Relaxed structures: Fm-3m ScSe(100) on Fdd2 TiP2S6(100)

8 cells of ScSe(100) on 1 of TiP2S6(100), with [010] along [010]; the film is strained by +1.5% and −3.4% in the plane and +0.5% along its normal. The learned potential PET-MAD placed the film on the substrate, for up to three pairs of terminations. DFT then relaxed up to 6 Å on each side of the interface, with the rest of the substrate held and the rest of the film rigid, and the same atoms of each slab alone.

The interface (20 P, 60 S, 40 Sc, 40 Se and 10 Ti atoms), relaxed in r2SCAN+rVV10:
170
Lattice="11.07 0 0 -5.535 10.5319 0 0 0 48" pbc="T T F"
S 7.407 0.259 7.325
S 8.138 3.623 7.599
P 7.427 1.815 8.424
S 5.141 5.648 8.858
S 5.674 8.954 9.208
S -0.288 1.654 9.342
S 5.776 2.41 9.475
Ti 7.094 4.406 9.483
P 5.964 7.119 9.969
P 8.917 1.783 10.112
S -3.229 6.522 10.428
S 2.419 0.289 10.911
Ti 11.048 0.005 11.095
S 8.623 3.552 11.115
S 2.538 3.619 11.221
S 8.647 0.176 11.306
S 2.896 7.027 11.312
P 4.831 7.132 11.885
P 2.087 1.854 12.124
S 5.469 8.806 12.822
S 0.234 1.638 12.897
S 0.334 5.537 12.873
Ti 2.753 5.269 13
S 5.201 5.484 12.979
S 5.335 1.664 13.127
S 0.223 8.876 13.151
P 3.464 1.858 13.86
P 0.696 7.123 14.065
S 7.962 0.273 14.793
S 3.02 3.612 14.775
S 2.557 6.91 14.818
Ti 5.535 0.005 14.917
S 3.108 0.273 15.04
S -2.557 6.91 15.016
S 8.05 3.612 15.058
P -0.696 7.123 15.768
P 7.606 1.858 15.974
S 5.745 1.644 16.726
S 5.875 5.539 16.701
S -0.253 8.878 16.684
Ti -2.768 5.271 16.825
S -0.21 1.644 16.924
S -0.34 5.539 16.949
S 5.788 8.878 16.966
P 8.999 1.858 17.677
P 6.231 7.123 17.882
S 2.427 0.273 18.61
S 8.555 3.612 18.592
S -2.978 6.91 18.635
Ti 0 0.005 18.733
S 2.978 6.91 18.832
S 8.643 0.273 18.857
S 2.515 3.612 18.875
P 4.839 7.123 19.585
P 2.071 1.858 19.79
S 0.21 1.644 20.543
S 0.34 5.539 20.518
S 5.282 8.878 20.501
Ti 2.768 5.271 20.642
S 5.325 1.644 20.741
S 5.195 5.539 20.766
S 0.253 8.878 20.783
P 3.464 1.858 21.493
P 0.643 7.117 21.708
S 2.981 3.608 22.403
S 2.492 6.883 22.483
S -2.656 6.806 22.62
Ti -0.01 10.531 22.572
S 3.141 0.285 22.713
S 8.439 3.326 22.997
S 2.632 10.468 23.127
P -0.82 7.126 23.36
P 7.78 1.733 24.047
S 4.917 8.392 23.989
S 5.847 5.054 24.068
S -0.466 8.913 24.261
S 5.761 1.659 24.378
Ti 8.28 5.232 24.564
S -0.404 5.69 24.696
P 5.53 6.799 25.036
Ti 3.427 9.649 25.606
S 10.568 0.863 25.847
P 8.661 1.515 26.034
S 7.356 7.015 26.064
S 8.758 4.145 26.511
S 1.438 9.403 26.746
P 4.505 6.409 26.945
S 2.55 5.837 26.986
S 5.158 3.043 27.33
S 4.72 8.464 27.386
Sc 6.692 1.115 27.683
Sc 6.705 4.938 27.656
Sc 2.227 5.791 29.512
Se -0.497 5.731 29.611
Se 4.897 0.41 29.707
Se 10.537 0.517 29.684
Se 7.687 3.041 29.664
Se 2.155 3.083 29.661
Se -3.327 8.31 29.705
Sc -0.604 3.123 29.947
Sc 4.893 3.073 29.854
Se 4.981 5.736 29.865
Se 2.19 8.411 29.866
Sc 4.963 8.447 29.902
Sc 2.152 0.412 29.986
Sc -0.551 8.315 29.981
Sc 4.939 0.438 32.441
Sc 10.507 0.477 32.4
Sc 2.134 3.068 32.432
Sc 7.728 3.087 32.399
Sc -0.584 5.723 32.364
Sc -3.305 8.351 32.42
Se 7.719 0.465 32.519
Se 2.201 5.715 32.47
Sc 5.001 5.713 32.527
Se 7.733 5.715 32.503
Sc 2.15 8.366 32.499
Se 2.184 0.447 32.589
Se -0.603 3.102 32.565
Se 4.935 3.076 32.557
Se -0.581 8.343 32.587
Se 4.96 8.365 32.577
Sc 2.187 0.457 35.254
Se 4.955 0.457 35.254
Sc 7.722 0.457 35.254
Se 10.49 0.457 35.254
Sc -0.58 3.09 35.254
Se 2.187 3.09 35.254
Sc 4.955 3.09 35.254
Se 7.722 3.09 35.254
Se -0.58 5.723 35.254
Sc 2.187 5.723 35.254
Se 4.955 5.723 35.254
Sc 7.722 5.723 35.254
Se -3.348 8.356 35.254
Sc -0.58 8.356 35.254
Se 2.187 8.356 35.254
Sc 4.955 8.356 35.254
Se 2.184 0.448 37.905
Se 7.719 0.448 37.905
Se -0.584 3.081 37.905
Se 4.951 3.081 37.905
Se 2.184 5.714 37.905
Se 7.719 5.714 37.905
Se -0.584 8.347 37.905
Se 4.951 8.347 37.905
Sc 4.952 0.447 38.066
Sc 10.487 0.447 38.066
Sc 2.185 3.08 38.066
Sc 7.72 3.08 38.066
Sc -0.583 5.713 38.066
Sc 4.952 5.713 38.066
Sc -3.35 8.346 38.066
Sc 2.185 8.346 38.066
Sc 2.183 0.453 40.476
Sc 7.718 0.453 40.476
Sc -0.585 3.086 40.476
Sc 4.95 3.086 40.476
Sc 2.183 5.719 40.476
Sc 7.718 5.719 40.476
Sc -0.585 8.352 40.476
Sc 4.95 8.352 40.476
Se 4.95 0.452 40.864
Se 10.485 0.452 40.864
Se 2.183 3.084 40.864
Se 7.718 3.084 40.864
Se -0.585 5.718 40.864
Se 4.95 5.718 40.864
Se -3.353 8.35 40.864
Se 2.183 8.35 40.864

The strained slab of Fm-3m ScSe(100) alone (40 Sc and 40 Se atoms), relaxed in r2SCAN+rVV10:
80
Lattice="11.07 0 0 -5.535 10.5319 0 0 0 25.6" pbc="T T F"
Se 4.885 0.615 7.037
Se 10.42 0.615 7.037
Se 2.118 3.248 7.037
Se 7.653 3.248 7.038
Se -0.65 5.881 7.038
Se 4.885 5.881 7.037
Se -3.417 8.514 7.037
Se 2.118 8.514 7.038
Sc 2.118 0.615 7.558
Sc 7.653 0.615 7.558
Sc -0.65 3.248 7.558
Sc 4.885 3.248 7.558
Sc 2.118 5.881 7.558
Sc 7.653 5.881 7.558
Sc -0.65 8.514 7.558
Sc 4.885 8.514 7.558
Sc 4.886 0.615 9.83
Sc 10.422 0.615 9.83
Sc 2.12 3.248 9.829
Sc 7.654 3.248 9.83
Sc -0.649 5.881 9.831
Sc 4.886 5.881 9.83
Sc -3.416 8.514 9.83
Sc 2.12 8.514 9.83
Se 2.119 0.615 10.159
Se 7.654 0.615 10.159
Se -0.648 3.248 10.159
Se 4.887 3.248 10.159
Se 2.119 5.881 10.159
Se 7.654 5.881 10.159
Se -0.648 8.514 10.159
Se 4.887 8.514 10.159
Sc 2.121 0.618 12.811
Se 4.888 0.618 12.811
Sc 7.656 0.618 12.811
Se 10.424 0.618 12.811
Sc -0.646 3.251 12.811
Se 2.121 3.251 12.811
Sc 4.888 3.251 12.811
Se 7.656 3.251 12.811
Se -0.647 5.884 12.811
Sc 2.121 5.884 12.811
Se 4.888 5.884 12.811
Sc 7.656 5.884 12.811
Se -3.414 8.517 12.811
Sc -0.647 8.517 12.811
Se 2.121 8.517 12.811
Sc 4.888 8.517 12.811
Se 2.117 0.609 15.461
Se 7.652 0.609 15.461
Se -0.65 3.242 15.461
Se 4.885 3.242 15.461
Se 2.117 5.875 15.461
Se 7.652 5.875 15.461
Se -0.65 8.508 15.461
Se 4.885 8.508 15.461
Sc 4.886 0.608 15.623
Sc 10.421 0.608 15.623
Sc 2.118 3.241 15.623
Sc 7.653 3.241 15.623
Sc -0.649 5.874 15.623
Sc 4.886 5.874 15.623
Sc -3.417 8.507 15.623
Sc 2.118 8.507 15.623
Sc 2.116 0.615 18.032
Sc 7.651 0.615 18.032
Sc -0.651 3.248 18.032
Sc 4.884 3.248 18.032
Sc 2.116 5.88 18.032
Sc 7.651 5.88 18.032
Sc -0.651 8.513 18.032
Sc 4.884 8.513 18.032
Se 4.884 0.613 18.42
Se 10.419 0.613 18.42
Se 2.116 3.246 18.42
Se 7.651 3.246 18.42
Se -0.651 5.879 18.42
Se 4.884 5.879 18.42
Se -3.419 8.512 18.42
Se 2.116 8.512 18.42
